Relaxed point defects in Y3Al5O12 (Ia-3d)

Each is one defect in a periodic cell, named by the atoms that it adds and removes. Nearby atoms may have rearranged, and its site needn't be the most stable one. Unless it was free, the lattice is the bulk crystal's, which may come from another functional.

O in place of one Y atom (Al20O49Y11, charge -5), loosely relaxed in r2SCAN:
80
Lattice="6.0053 6.0053 -6.0053 6.0053 6.0053 6.0053 6.0053 -6.0053 -6.0053" pbc="T T T"
O 11.501 0.682 -10.302
Al 10.682 -0.059 -8.852
O 13.272 2.585 -8.657
O 9.37 1.28 -8.569
Al 12.073 3.082 -7.537
O 8.432 3.338 -7.274
O 10.307 -0.33 -6.949
O 7.737 -0.427 -6.752
O 11.526 1.803 -6.464
O 6.636 -4.243 -6.435
O 12.652 4.221 -6.324
Al 9.1 -1.45 -6.087
Al 6.054 -0.031 -6.052
Y 9.123 1.363 -6.116
Al 9.031 4.451 -6.038
Y 15.071 4.515 -6.013
Al 6.044 5.99 -5.934
O 6.649 1.753 -5.735
O 7.811 5.587 -5.583
O 13.85 6.367 -5.401
O 8.382 -2.687 -4.889
O 9.705 3.305 -4.862
O 9.52 -0.381 -4.752
O 14.481 2.667 -4.79
Al 6.063 2.947 -4.57
Y 6.06 -3.142 -4.491
Y 12.035 2.931 -4.511
O 6.433 -0.57 -4.251
O 12.325 0.673 -4.152
O 11.655 5.422 -4.233
O 9.503 7.302 -3.705
O 15.462 4.768 -3.552
O 7.313 3.356 -3.504
O 13.217 8.443 -3.452
O 4.831 2.362 -3.43
O 8.679 1.296 -3.303
Al 7.615 -0.042 -3.052
Y 4.555 -0.014 -3.027
Al 3.059 2.987 -2.995
Al 9.03 3.045 -3.01
Al 10.437 6.008 -3.04
Y 13.56 5.993 -3.028
Y 10.51 0.054 -2.94
O 13.262 3.585 -2.671
O 4.812 -2.359 -2.648
O 10.843 2.438 -2.617
O 2.666 1.18 -2.468
O 9.497 4.714 -2.368
O 8.679 -1.248 -2.298
O 6.194 5.256 -2.142
O 6.41 0.501 -1.818
O 11.631 6.602 -1.838
Y 6.126 3.067 -1.632
Y 12.036 9.006 -1.563
Al 12.059 3.026 -1.507
O 3.616 3.23 -1.222
O 9.675 8.627 -1.209
O 8.377 2.677 -1.132
O 4.263 -0.415 -0.616
O 10.241 0.385 -0.603
Al 6.112 5.972 -0.46
O 7.865 6.407 -0.393
O 11.45 4.195 -0.347
Y 9.035 4.555 -0.12
Al 6.035 0 -0.015
Al 9.047 1.525 0.024
Al 9.084 7.526 0.023
Y 3.004 1.446 0.066
O 5.488 1.784 0.286
O 6.483 4.286 0.321
O 11.42 10.186 0.345
O 10.303 6.382 0.592
O 9.625 2.724 1.172
Al 5.972 3.023 1.434
O 8.641 4.799 2.368
O 4.804 3.599 2.614
Al 3.013 2.983 2.944
Al 9.022 3.019 2.941
Al 7.494 6 2.974
O 6.388 5.344 4.196

O in place of one Y atom (Al20O49Y11, charge +2, atomic moments summing to 2.6 μB), loosely relaxed in r2SCAN:
80
Lattice="6.0053 6.0053 -6.0053 6.0053 6.0053 6.0053 6.0053 -6.0053 -6.0053" pbc="T T T"
O 11.511 0.724 -10.367
Al 10.492 0 -9.107
Al 9.03 2.983 -8.989
O 13.252 2.505 -8.656
O 9.426 1.178 -8.386
Al 12.018 2.968 -7.505
O 8.43 3.344 -7.219
O 7.795 -0.355 -6.592
O 6.613 -4.197 -6.392
O 11.434 1.74 -6.375
O 12.588 4.198 -6.358
Al 9.029 -1.493 -6.018
Al 5.997 0.025 -5.995
Y 9.021 1.505 -6.008
Al 9.015 4.488 -6.005
Y 14.977 4.503 -6.013
Al 11.981 5.964 -5.97
O 6.609 1.82 -5.615
O 10.276 -0.366 -5.463
O 7.737 5.617 -5.548
O 13.776 6.376 -5.403
O 8.43 -2.615 -4.802
O 14.421 2.644 -4.778
O 9.584 3.379 -4.756
Al 5.879 2.998 -4.556
Y 6.089 -2.94 -4.489
Y 12.037 3.015 -4.495
O 6.38 -0.59 -4.215
O 11.62 5.385 -4.185
O 12.358 0.634 -4.126
O 8.598 1.26 -3.585
O 15.382 4.783 -3.625
O 9.435 7.279 -3.647
O 7.177 3.692 -3.383
O 13.24 8.402 -3.363
O 4.811 2.384 -3.335
Al 8.974 -2.965 -2.975
Y 4.5 -0.035 -2.997
Al 7.49 0.011 -2.987
Y 10.493 0.004 -2.978
Al 3.006 3 -3.002
Al 9.086 2.977 -2.975
O 6.99 5.106 -3.013
Al 10.497 6.003 -2.974
Y 13.51 6 -2.995
O 4.801 -2.411 -2.633
O 10.802 2.415 -2.616
O 13.24 3.619 -2.624
O 8.645 -1.175 -2.387
O 2.644 1.212 -2.39
O 9.453 4.734 -2.318
O 5.818 5.164 -2.14
O 6.359 0.59 -1.756
O 11.637 6.63 -1.783
Al 12.022 3.029 -1.497
Y 12.016 9.005 -1.498
Y 5.984 2.842 -1.414
O 8.374 2.639 -1.226
O 3.643 3.386 -1.225
O 9.607 8.639 -1.211
O 4.204 -0.368 -0.589
O 10.216 0.382 -0.625
O 11.394 4.248 -0.386
O 7.78 6.348 -0.408
Al 12.004 0.009 -0.074
Y 2.928 1.489 -0.023
Al 8.985 1.494 -0.013
Y 8.961 4.523 0.027
Al 9.008 7.507 0.009
Al 6.088 6.048 0.167
O 5.358 1.753 0.443
O 6.551 4.205 0.36
O 11.358 10.259 0.373
O 10.237 6.386 0.62
O 9.645 2.57 1.232
Al 5.999 2.996 1.532
O 8.631 4.768 2.404
O 4.768 3.589 2.648
Al 7.521 5.997 3.032
O 6.359 5.37 4.202

O in place of one Y atom (Al20O49Y11, charge -2, atomic moments summing to 0.9 μB), loosely relaxed in r2SCAN:
80
Lattice="6.0053 6.0053 -6.0053 6.0053 6.0053 6.0053 6.0053 -6.0053 -6.0053" pbc="T T T"
O 11.546 0.7 -10.349
Al 10.531 0.079 -9.134
O 13.229 2.571 -8.631
O 9.381 1.219 -8.43
Al 12.011 3.016 -7.504
O 8.403 3.338 -7.231
O 7.806 -0.37 -6.628
O 6.635 -4.208 -6.411
O 11.406 1.797 -6.364
O 12.61 4.225 -6.35
Al 9.021 -1.511 -6.029
Y 9.012 1.502 -6.009
Al 9.009 4.492 -6.027
Y 15.015 4.509 -6.022
Al 6.041 6.005 -5.981
Al 12.004 5.997 -5.994
O 6.588 1.761 -5.697
O 7.789 5.617 -5.574
O 10.246 -0.366 -5.459
O 13.813 6.367 -5.384
O 8.396 -2.598 -4.805
O 14.426 2.68 -4.771
O 9.642 3.364 -4.815
Al 5.971 2.952 -4.552
Y 6.029 -3.07 -4.477
Y 12 3.028 -4.497
O 6.378 -0.58 -4.221
O 11.619 5.409 -4.213
O 12.345 0.635 -4.148
O 9.471 7.31 -3.682
O 8.684 1.168 -3.65
O 15.411 4.803 -3.584
O 7.258 3.298 -3.453
O 4.782 2.391 -3.378
O 13.202 8.399 -3.375
Y 4.498 -0.025 -3.011
Al 7.522 -0.012 -3.015
Y 10.501 -0.009 -2.972
Al 3.017 3.009 -2.983
Al 9.039 3.016 -3.013
Al 10.392 6.003 -3.016
Y 13.486 6.002 -3.001
Al 8.979 8.961 -3.007
O 4.766 -2.398 -2.625
O 10.811 2.381 -2.633
O 13.225 3.626 -2.633
O 8.66 -1.199 -2.373
O 2.638 1.22 -2.415
O 9.459 4.693 -2.361
O 6.891 5.127 -2.32
O 6.39 0.584 -1.792
O 5.602 5.467 -1.779
O 11.611 6.575 -1.807
Y 6.079 2.936 -1.529
Al 12.01 3.015 -1.497
Y 11.989 9.004 -1.52
O 8.4 2.58 -1.229
O 3.633 3.361 -1.218
O 9.625 8.635 -1.202
O 4.238 -0.382 -0.612
O 10.215 0.366 -0.632
O 7.766 6.416 -0.365
O 11.43 4.208 -0.345
Y 8.963 4.536 -0.135
Al 9.023 1.503 0.013
Al 11.996 5.983 -0.017
Al 9.015 7.527 0.034
Y 2.981 1.463 0.095
Al 6.049 6.049 0.107
O 5.449 1.778 0.342
O 6.575 4.219 0.357
O 11.384 10.207 0.37
O 10.233 6.375 0.604
O 9.564 2.682 1.198
Al 5.983 3.001 1.491
O 8.613 4.799 2.427
O 4.79 3.642 2.624
Al 8.996 3.017 2.98
Al 7.497 6.012 3.038
O 6.344 5.373 4.21

O in place of one Y atom (Al20O49Y11, charge -4, atomic moments summing to 0.9 μB), loosely relaxed in r2SCAN:
80
Lattice="6.0053 6.0053 -6.0053 6.0053 6.0053 6.0053 6.0053 -6.0053 -6.0053" pbc="T T T"
O 11.592 0.66 -10.377
Al 10.669 -0.006 -9.071
O 13.28 2.562 -8.651
O 9.46 1.201 -8.48
Al 12.074 3.054 -7.539
O 8.446 3.301 -7.277
O 7.763 -0.419 -6.799
O 6.658 -4.242 -6.478
O 11.496 1.824 -6.42
O 12.654 4.229 -6.355
O 10.428 -0.463 -6.246
Al 9.052 4.457 -6.083
Al 8.971 -1.519 -6.01
Y 9.077 1.395 -6.033
Y 15.057 4.51 -6.047
O 6.674 1.762 -5.691
O 7.826 5.585 -5.652
O 13.856 6.372 -5.429
O 8.351 -2.766 -4.872
O 9.674 3.347 -4.855
O 14.473 2.665 -4.825
O 9.079 -0.385 -4.618
Al 6.071 2.986 -4.551
Y 6.08 -3.129 -4.512
Y 12.018 3.014 -4.528
O 6.397 -0.615 -4.279
O 12.298 0.565 -4.273
O 11.664 5.421 -4.254
O 9.53 7.298 -3.724
O 15.462 4.786 -3.605
O 4.828 2.39 -3.424
O 7.258 3.524 -3.436
O 13.251 8.386 -3.425
O 8.659 1.393 -3.321
Al 7.663 -0.048 -3.168
Al 3.054 -3.021 -3.046
Y 4.577 -0.008 -3.04
Al 3.048 2.992 -3.021
Al 9.007 3.111 -2.999
Al 10.455 6.012 -3.046
Y 13.553 5.987 -3.046
Y 10.477 0.072 -2.941
O 4.819 -2.396 -2.656
O 10.87 2.42 -2.656
O 13.261 3.606 -2.704
O 2.642 1.185 -2.528
O 9.52 4.733 -2.351
O 8.693 -1.242 -2.288
O 6.448 0.513 -1.874
O 5.805 5.349 -1.906
O 11.649 6.613 -1.841
Y 6.098 3.068 -1.595
Y 12.036 8.989 -1.566
Al 12.07 3.023 -1.535
O 8.406 2.699 -1.151
O 3.561 3.276 -1.235
O 9.703 8.624 -1.241
O 4.285 -0.412 -0.659
O 10.25 0.387 -0.642
O 11.468 4.188 -0.369
O 7.898 6.402 -0.442
Al 6.182 6.028 -0.155
Al 6.062 0.006 -0.07
Y 9.061 4.545 -0.09
Al 12.06 5.973 -0.062
Al 0.071 -0.014 -0.018
Y 3.018 1.425 0.036
Al 9.047 1.525 -0.017
Al 9.106 7.528 -0.004
O 5.501 1.787 0.266
O 6.669 4.222 0.346
O 11.433 10.189 0.313
O 10.32 6.394 0.582
O 9.639 2.66 1.19
Al 6.033 2.996 1.437
O 8.666 4.772 2.375
O 4.821 3.63 2.553
Al 3.021 2.954 2.948
Al 7.497 5.977 2.92
O 6.374 5.361 4.143

O in place of one Al atom (Al19O49Y12, charge +1), loosely relaxed in r2SCAN:
80
Lattice="6.0053 6.0053 -6.0053 6.0053 6.0053 6.0053 6.0053 -6.0053 -6.0053" pbc="T T T"
Al 12.02 0.022 -11.986
O 11.656 0.612 -10.204
Al 10.508 0.001 -9.004
Al 9.015 2.987 -9.002
O 13.302 2.375 -8.651
O 9.35 1.197 -8.399
Al 12.045 2.969 -7.522
O 8.404 3.39 -7.205
O 7.723 -0.381 -6.61
O 6.613 -4.198 -6.378
O 11.406 1.778 -6.389
O 12.66 4.212 -6.433
Al 8.992 -1.511 -6.004
Y 9.009 1.504 -6.032
Al 9.027 4.515 -5.976
Y 15.019 4.521 -5.97
Al 6.018 -0.075 -5.839
O 6.527 1.742 -5.736
O 10.198 -0.365 -5.423
O 7.833 5.682 -5.361
O 13.816 6.395 -5.429
O 8.479 -2.703 -4.762
O 14.414 2.629 -4.79
O 9.612 3.364 -4.78
Y 6.013 -3.054 -4.492
Al 5.975 2.963 -4.536
Y 12 2.998 -4.519
O 11.819 5.287 -4.376
O 6.393 -0.647 -4.157
O 12.37 0.591 -4.216
O 8.625 1.206 -3.643
O 15.368 4.804 -3.617
O 9.582 7.173 -3.488
O 4.774 2.38 -3.385
O 7.197 3.548 -3.418
O 13.213 8.391 -3.358
Y 13.473 5.971 -3.059
Y 4.497 -0.029 -2.976
Al 7.513 0.023 -2.97
Y 10.517 0.05 -2.997
Al 8.986 2.963 -3.019
Al 15.005 3.005 -3.021
Y 7.542 5.946 -2.964
O 10.493 6.232 -2.954
Al 9.03 -2.872 -2.931
O 4.812 -2.437 -2.638
O 10.784 2.392 -2.631
O 13.218 3.6 -2.64
O 8.657 -1.164 -2.369
O 2.636 1.212 -2.404
O 9.164 4.647 -2.228
O 11.376 6.759 -2.034
O 6.362 0.631 -1.795
O 5.654 5.389 -1.801
Y 6.006 3.009 -1.518
Al 11.995 3.023 -1.509
Y 12.045 9.152 -1.516
O 8.369 2.577 -1.222
O 3.587 3.389 -1.238
O 9.624 8.681 -1.199
O 4.222 -0.372 -0.632
O 10.248 0.376 -0.594
O 7.791 6.392 -0.582
O 11.417 4.24 -0.357
Al 6.026 0.014 -0.051
Y 3.007 1.499 -0.11
Al 9.034 1.503 0.003
Y 8.98 4.499 0.014
Al 6.002 6.002 0
Al 9.024 7.51 -0.003
O 5.37 1.781 0.373
O 6.599 4.209 0.37
O 11.431 10.242 0.382
O 10.24 6.356 0.598
O 9.623 2.634 1.217
Al 5.993 2.993 1.501
O 8.638 4.78 2.42
O 4.802 3.649 2.649
Al 7.507 6.007 2.994
O 6.392 5.429 4.235

O in place of one Al atom (Al19O49Y12, charge -1), loosely relaxed in r2SCAN:
80
Lattice="6.0053 6.0053 -6.0053 6.0053 6.0053 6.0053 6.0053 -6.0053 -6.0053" pbc="T T T"
O 11.628 0.586 -10.221
Al 10.468 -0.007 -9.01
O 13.186 2.41 -8.639
O 9.345 1.209 -8.403
Al 11.981 2.995 -7.513
O 8.404 3.366 -7.227
O 7.816 -0.405 -6.556
O 6.593 -4.216 -6.369
O 11.412 1.774 -6.379
O 12.642 4.206 -6.432
Al 9.032 -1.513 -5.991
Al 6.036 0.036 -5.992
Y 8.99 1.475 -6.042
Al 9.011 4.487 -5.997
Y 14.998 4.515 -5.986
O 6.682 1.81 -5.508
O 13.79 6.404 -5.455
O 10.241 -0.376 -5.393
O 7.767 5.601 -5.428
O 8.381 -2.613 -4.785
O 14.405 2.62 -4.8
O 9.595 3.319 -4.809
Y 6.004 -3.001 -4.512
Al 6.009 3.037 -4.476
Y 12.028 2.989 -4.504
O 11.777 5.221 -4.317
O 6.358 -0.618 -4.201
O 12.396 0.578 -4.234
O 9.141 7.302 -3.734
O 8.65 1.185 -3.592
O 15.348 4.785 -3.609
O 4.79 2.425 -3.353
O 10.109 5.69 -3.435
O 13.228 8.431 -3.398
O 7.237 3.628 -3.344
Al 9.012 2.936 -3.057
Al 8.979 -2.98 -2.987
Y 4.5 0.008 -3.001
Al 7.5 -0.009 -3.005
Y 10.521 -0.032 -3.01
Al 15.004 3.012 -2.998
Y 7.509 6.017 -3.034
Y 13.343 6.013 -2.958
Al 14.994 8.992 -3.002
O 4.769 -2.406 -2.642
O 10.798 2.383 -2.648
O 13.23 3.569 -2.608
O 9.463 4.781 -2.474
O 8.634 -1.21 -2.397
O 2.639 1.21 -2.409
O 6.372 0.624 -1.802
O 5.617 5.401 -1.793
O 11.847 6.77 -1.637
Y 5.999 3.01 -1.485
Al 11.99 3.009 -1.499
Y 11.989 8.919 -1.493
O 8.461 2.703 -1.238
O 3.62 3.36 -1.201
O 9.575 8.652 -1.228
O 4.217 -0.387 -0.617
O 10.22 0.37 -0.613
O 7.813 6.343 -0.63
O 11.389 4.227 -0.365
Al 6.008 -0.017 -0.021
Y 2.988 1.484 0.003
Al 9.013 1.517 -0.025
Al 6.008 5.992 -0.009
Al 9.011 7.506 -0.026
Y 9.042 4.526 0.056
O 5.387 1.764 0.372
O 6.6 4.2 0.37
O 11.388 10.215 0.37
O 10.226 6.4 0.627
O 9.611 2.627 1.211
Al 5.98 2.983 1.506
O 8.647 4.793 2.385
O 4.766 3.595 2.63
Al 7.51 6.001 3.001
O 6.37 5.421 4.207
Al 5.997 5.992 5.989

O in place of one Al atom (Al19O49Y12, charge -3), loosely relaxed in r2SCAN:
80
Lattice="6.0053 6.0053 -6.0053 6.0053 6.0053 6.0053 6.0053 -6.0053 -6.0053" pbc="T T T"
O 11.642 0.565 -10.241
Al 10.513 -0.016 -9.011
O 13.171 2.405 -8.64
O 9.374 1.205 -8.435
Al 11.974 2.974 -7.525
O 8.409 3.345 -7.227
O 7.811 -0.376 -6.521
O 12.665 4.19 -6.502
O 6.587 -4.237 -6.384
O 11.377 1.792 -6.368
Al 9.028 -1.495 -6.007
Y 8.975 1.479 -6.032
Al 9.005 4.476 -6.005
Y 14.984 4.488 -6.018
Al 12.012 5.948 -6.02
Al 6.052 -0.028 -5.883
O 6.639 1.779 -5.519
O 7.763 5.574 -5.456
O 10.237 -0.359 -5.416
O 13.82 6.374 -5.447
O 8.316 -2.528 -4.813
O 14.405 2.627 -4.786
O 9.57 3.337 -4.787
Y 6.015 -3.061 -4.504
Al 5.968 3.007 -4.492
Y 11.975 3.054 -4.5
O 11.842 5.166 -4.393
O 6.34 -0.624 -4.155
O 12.372 0.567 -4.221
O 9.097 7.358 -3.838
O 8.638 1.195 -3.595
O 15.366 4.78 -3.608
O 4.758 2.39 -3.359
O 7.179 3.572 -3.377
O 13.273 8.467 -3.424
Y 13.359 5.99 -3.136
Al 8.959 -3.014 -3.048
Y 4.473 -0.011 -2.986
Al 7.499 -0.002 -2.981
Y 10.503 -0.013 -3.02
Al 8.98 3.002 -2.976
Al 14.993 2.998 -2.99
Y 7.7 5.985 -3.011
O 4.761 -2.419 -2.649
O 10.786 2.382 -2.613
O 13.236 3.576 -2.599
O 11.109 7.125 -2.634
O 8.637 -1.208 -2.405
O 2.616 1.203 -2.418
O 9.203 4.656 -2.244
O 6.345 0.598 -1.796
O 5.64 5.399 -1.786
O 12.059 6.689 -1.591
Y 6.015 3.004 -1.498
Al 11.999 3.011 -1.496
Y 11.957 8.924 -1.55
O 8.343 2.528 -1.206
O 3.616 3.359 -1.198
O 9.535 8.667 -1.22
O 4.207 -0.408 -0.634
O 10.231 0.341 -0.613
O 7.776 6.385 -0.562
O 11.44 4.221 -0.338
Y 9.035 4.499 -0.104
Al 9.032 1.481 -0.004
Al 6.005 5.992 -0.006
Al 9.001 7.508 -0.01
Al 12.007 11.973 -0.008
Y 3 1.483 0.068
O 5.404 1.748 0.348
O 11.363 10.186 0.349
O 6.578 4.185 0.365
O 10.245 6.395 0.578
O 9.643 2.629 1.18
Al 5.964 2.946 1.513
O 8.653 4.795 2.4
O 4.747 3.669 2.58
Al 9.001 2.993 2.98
Al 7.498 5.984 2.993
O 6.364 5.383 4.203

O in place of one Al atom (Al19O49Y12, charge -5), loosely relaxed in r2SCAN:
80
Lattice="6.0053 6.0053 -6.0053 6.0053 6.0053 6.0053 6.0053 -6.0053 -6.0053" pbc="T T T"
O 11.894 1.066 -9.701
Al 10.492 0.101 -9.338
O 13.383 2.511 -8.512
O 9.357 1.216 -8.423
Al 12.057 2.996 -7.53
O 8.481 3.378 -7.213
O 7.82 -0.439 -6.593
O 6.735 -4.032 -6.381
O 11.425 1.764 -6.43
O 12.588 4.224 -6.36
Al 9.041 -1.578 -6.023
Al 6.052 0.003 -5.981
Y 9.031 1.462 -6.044
Al 9.102 4.469 -5.971
Al 11.988 6.015 -5.981
Y 15.171 4.619 -5.897
O 6.709 1.75 -5.68
O 10.249 -0.412 -5.46
O 13.616 6.442 -5.273
O 8.03 5.55 -5.192
O 16.1 6.333 -5.07
O 8.472 -2.751 -4.848
O 14.422 2.62 -4.796
O 9.717 3.3 -4.809
Y 6.136 -2.989 -4.506
Al 6.036 2.883 -4.49
Y 12.033 2.982 -4.518
O 12.399 0.646 -4.299
O 6.426 -0.508 -4.164
O 11.58 5.359 -4.211
O 8.658 1.26 -3.728
O 9.409 7.199 -3.541
O 7.245 3.517 -3.371
O 15.342 4.694 -3.442
O 4.821 2.307 -3.332
O 13.259 8.434 -3.346
Y 10.517 -0.087 -3.055
Al 3.041 -2.993 -3.024
Y 4.567 -0.018 -2.996
Al 3.002 2.968 -2.984
Al 9.029 2.954 -2.971
Y 7.509 5.957 -3.038
Al 10.517 5.981 -2.972
Y 13.536 6.003 -3.031
Al 9.072 8.957 -3.02
O 8.674 -1.342 -2.787
Al 7.688 0.07 -2.819
O 13.192 3.607 -2.671
O 4.828 -2.378 -2.633
O 10.809 2.391 -2.605
O 2.612 1.196 -2.44
O 9.43 4.736 -2.382
O 5.622 5.298 -1.852
O 11.684 6.571 -1.789
O 6.386 0.614 -1.747
Y 5.998 3.02 -1.487
Al 12.012 3.04 -1.491
Y 12.027 9.133 -1.458
O 9.22 0.365 -1.361
O 8.356 2.72 -1.154
O 3.614 3.284 -1.217
O 9.688 8.658 -1.229
O 4.246 -0.382 -0.661
O 7.821 6.38 -0.616
O 11.396 4.266 -0.361
Al 6.01 5.988 -0.089
Y 2.847 1.401 -0.03
Y 9.04 4.511 -0.012
Al 9.038 7.548 -0.039
Al 9.012 1.417 0.062
O 5.365 1.796 0.376
O 6.608 4.228 0.399
O 11.289 9.964 0.431
O 10.258 6.425 0.588
O 9.566 2.761 1.195
Al 6.045 2.963 1.504
O 8.691 4.826 2.377
O 4.824 3.523 2.605
Al 7.497 5.992 2.934
O 6.349 5.263 3.988

O in place of one Al atom (Al19O49Y12, charge +2, atomic moments summing to 0.8 μB), loosely relaxed in r2SCAN:
80
Lattice="6.0053 6.0053 -6.0053 6.0053 6.0053 6.0053 6.0053 -6.0053 -6.0053" pbc="T T T"
O 11.663 0.615 -10.194
Al 10.509 0.001 -9.004
Al 9.018 2.985 -8.987
O 13.302 2.384 -8.64
O 9.351 1.19 -8.395
Al 12.039 2.977 -7.512
O 8.409 3.393 -7.203
O 7.72 -0.379 -6.616
O 6.612 -4.195 -6.381
O 11.415 1.764 -6.396
O 12.65 4.229 -6.399
Al 6.018 -5.977 -5.977
Al 8.987 -1.51 -6.003
Y 9.01 1.498 -6.043
Al 9.033 4.52 -5.979
Y 15.037 4.527 -5.968
Al 6.024 -0.076 -5.83
O 6.522 1.741 -5.736
O 10.202 -0.371 -5.427
O 13.801 6.405 -5.434
O 7.841 5.686 -5.349
O 8.479 -2.7 -4.756
O 14.41 2.629 -4.795
O 9.624 3.363 -4.788
Y 6.012 -3.049 -4.495
Y 12.02 2.916 -4.511
Al 5.976 2.963 -4.533
O 11.804 5.245 -4.411
O 6.393 -0.654 -4.153
O 12.38 0.576 -4.224
O 8.627 1.194 -3.657
O 15.367 4.81 -3.621
O 9.568 7.172 -3.466
O 4.771 2.385 -3.385
O 7.21 3.546 -3.414
O 13.208 8.38 -3.346
Al 8.999 2.915 -3.064
Y 4.491 -0.016 -2.982
Al 7.513 0.02 -2.98
Y 10.522 0.028 -2.999
Al 15.005 3.009 -3.023
Y 7.505 5.945 -2.976
Y 13.51 5.974 -3.041
Al 9.018 -2.855 -2.928
O 10.481 6.277 -2.948
O 4.811 -2.432 -2.63
O 10.794 2.364 -2.639
O 13.214 3.614 -2.646
O 8.643 -1.162 -2.353
O 2.628 1.221 -2.41
O 9.197 4.578 -2.21
O 11.372 6.796 -2.071
O 6.375 0.646 -1.801
O 5.655 5.379 -1.807
Y 5.985 3.022 -1.519
Al 11.992 3.025 -1.51
Y 12.049 9.166 -1.503
O 8.384 2.621 -1.24
O 3.584 3.398 -1.243
O 9.622 8.677 -1.202
O 4.221 -0.359 -0.643
O 10.249 0.381 -0.595
O 7.798 6.377 -0.6
O 11.414 4.246 -0.363
Al 6.014 0.046 -0.085
Y 2.986 1.508 -0.133
Al 9.038 1.513 -0.003
Al 6 5.987 -0.006
Al 9.019 7.512 -0.01
Y 8.982 4.51 0.094
O 5.364 1.778 0.381
O 6.604 4.202 0.373
O 11.434 10.252 0.394
O 10.241 6.367 0.594
O 9.616 2.629 1.231
Al 5.991 2.99 1.508
O 8.638 4.777 2.428
O 4.797 3.646 2.651
Al 7.508 6.006 3.002
O 6.392 5.433 4.242

O in place of one Al atom (Al19O49Y12, charge -2, atomic moments summing to 0.9 μB), loosely relaxed in r2SCAN:
80
Lattice="6.0053 6.0053 -6.0053 6.0053 6.0053 6.0053 6.0053 -6.0053 -6.0053" pbc="T T T"
O 11.65 0.59 -10.23
Al 10.525 -0.008 -9.009
O 13.188 2.433 -8.628
O 9.373 1.209 -8.429
Al 11.979 2.988 -7.514
O 8.402 3.364 -7.22
O 7.783 -0.359 -6.597
O 12.656 4.198 -6.457
O 6.593 -4.223 -6.376
O 11.376 1.795 -6.369
Al 9.005 -1.484 -6.037
Y 8.987 1.498 -6.023
Al 9.014 4.493 -5.991
Y 14.994 4.487 -6.018
Al 6.005 6 -5.993
Al 12.02 5.972 -6.013
Al 6.024 -0.037 -5.901
O 6.614 1.779 -5.602
O 10.219 -0.359 -5.425
O 7.771 5.596 -5.446
O 13.83 6.364 -5.416
O 8.327 -2.517 -4.816
O 14.416 2.633 -4.801
O 9.585 3.344 -4.784
Y 6.014 -3.045 -4.496
Al 5.968 2.984 -4.506
Y 11.98 3.043 -4.498
O 11.84 5.215 -4.347
O 6.353 -0.614 -4.172
O 12.364 0.584 -4.223
O 9.125 7.365 -3.81
O 8.635 1.187 -3.613
O 15.38 4.781 -3.603
O 4.763 2.378 -3.37
O 7.179 3.545 -3.395
O 13.234 8.424 -3.39
Y 13.436 5.975 -3.082
Al 8.968 -3.001 -3.045
Y 4.47 -0.018 -2.982
Al 7.502 -0.007 -2.98
Y 10.509 0.005 -3.019
Al 8.969 2.993 -2.974
Y 7.689 5.984 -3.004
O 11.027 6.666 -2.771
O 4.763 -2.411 -2.64
O 10.784 2.376 -2.616
O 13.235 3.578 -2.61
O 8.651 -1.208 -2.392
O 2.617 1.206 -2.42
O 9.167 4.64 -2.236
O 6.352 0.584 -1.789
O 5.648 5.399 -1.787
O 11.864 6.781 -1.621
Y 6.017 3.007 -1.51
Al 11.999 3.007 -1.5
Y 12.026 9.071 -1.513
O 8.337 2.509 -1.205
O 3.612 3.364 -1.211
O 9.618 8.627 -1.24
O 4.217 -0.394 -0.617
O 10.234 0.344 -0.605
O 7.778 6.397 -0.567
O 11.437 4.23 -0.358
Y 9.012 4.492 -0.095
Al 9.031 1.478 0.008
Al 6.005 6.001 -0.012
Al 9.019 7.502 -0.012
Y 3.008 1.497 0.062
O 5.414 1.759 0.35
O 6.587 4.198 0.364
O 11.385 10.207 0.364
O 10.233 6.371 0.6
O 9.628 2.634 1.192
Al 5.982 2.965 1.498
O 8.627 4.783 2.415
O 4.778 3.63 2.613
Al 9 2.994 2.981
Al 7.495 5.999 2.989
Al 8.996 8.996 3.008
O 6.365 5.402 4.21

O in place of one Al atom (Al19O49Y12, charge -4, atomic moments summing to 0.9 μB), loosely relaxed in r2SCAN:
80
Lattice="6.0053 6.0053 -6.0053 6.0053 6.0053 6.0053 6.0053 -6.0053 -6.0053" pbc="T T T"
O 11.791 0.961 -9.878
O 9.334 -1.325 -9.333
Al 10.481 0.04 -9.09
O 13.297 2.44 -8.605
O 9.35 1.234 -8.338
Al 12.045 2.998 -7.537
O 8.462 3.392 -7.22
O 7.801 -0.434 -6.611
O 6.755 -3.999 -6.383
O 11.428 1.769 -6.432
O 12.595 4.21 -6.38
Al 9.035 -1.559 -6.036
Y 9.015 1.47 -6.037
Al 9.093 4.479 -5.983
Y 15.189 4.608 -6.008
O 6.69 1.749 -5.662
O 10.24 -0.394 -5.471
O 13.714 6.382 -5.366
O 8.024 5.561 -5.2
O 8.454 -2.656 -4.792
O 14.436 2.642 -4.794
O 9.682 3.294 -4.816
O 15.987 6.349 -4.778
Y 6.08 -2.983 -4.544
Al 6.009 2.901 -4.491
Y 12.041 2.987 -4.527
O 12.408 0.654 -4.297
O 6.385 -0.568 -4.226
O 11.607 5.379 -4.233
O 8.645 1.208 -3.668
O 9.395 7.219 -3.568
O 7.233 3.52 -3.369
O 13.271 8.422 -3.381
O 4.816 2.301 -3.323
Y 7.514 5.954 -3.078
Al 3.037 -2.985 -3.016
Y 10.545 -0.067 -3.034
Y 4.523 -0.011 -2.997
Al 7.559 -0.006 -2.995
Al 9.028 2.947 -2.982
Al 2.989 2.953 -2.969
Al 10.517 5.996 -3.004
Y 13.537 5.999 -3.043
Al 9.031 8.985 -3.006
O 10.813 2.433 -2.663
O 13.194 3.601 -2.68
O 4.817 -2.375 -2.632
O 8.619 -1.297 -2.527
O 2.612 1.187 -2.433
O 9.4 4.763 -2.413
O 6.411 0.586 -1.793
O 5.637 5.335 -1.83
O 11.675 6.597 -1.815
Y 6.012 2.985 -1.485
Al 12.005 3.036 -1.519
Y 12.034 9.127 -1.468
O 9.782 0.423 -1.157
O 8.383 2.676 -1.167
O 3.626 3.258 -1.177
O 9.638 8.646 -1.244
O 4.25 -0.371 -0.663
O 7.814 6.385 -0.622
O 11.372 4.271 -0.408
Al 6.016 6.002 -0.063
Al 6.012 -0.008 -0.008
Y 2.861 1.424 0.014
Y 9.034 4.519 -0.034
Al 12.03 6.012 -0.029
Al 9.024 7.548 -0.027
Al 9.082 1.453 0.065
O 5.425 1.774 0.373
O 6.604 4.229 0.384
O 11.266 9.983 0.419
O 10.251 6.425 0.573
O 9.622 2.778 1.189
Al 6.032 2.979 1.503
O 8.696 4.821 2.351
O 4.792 3.54 2.601
Al 7.508 5.985 2.922
O 6.387 5.217 3.959
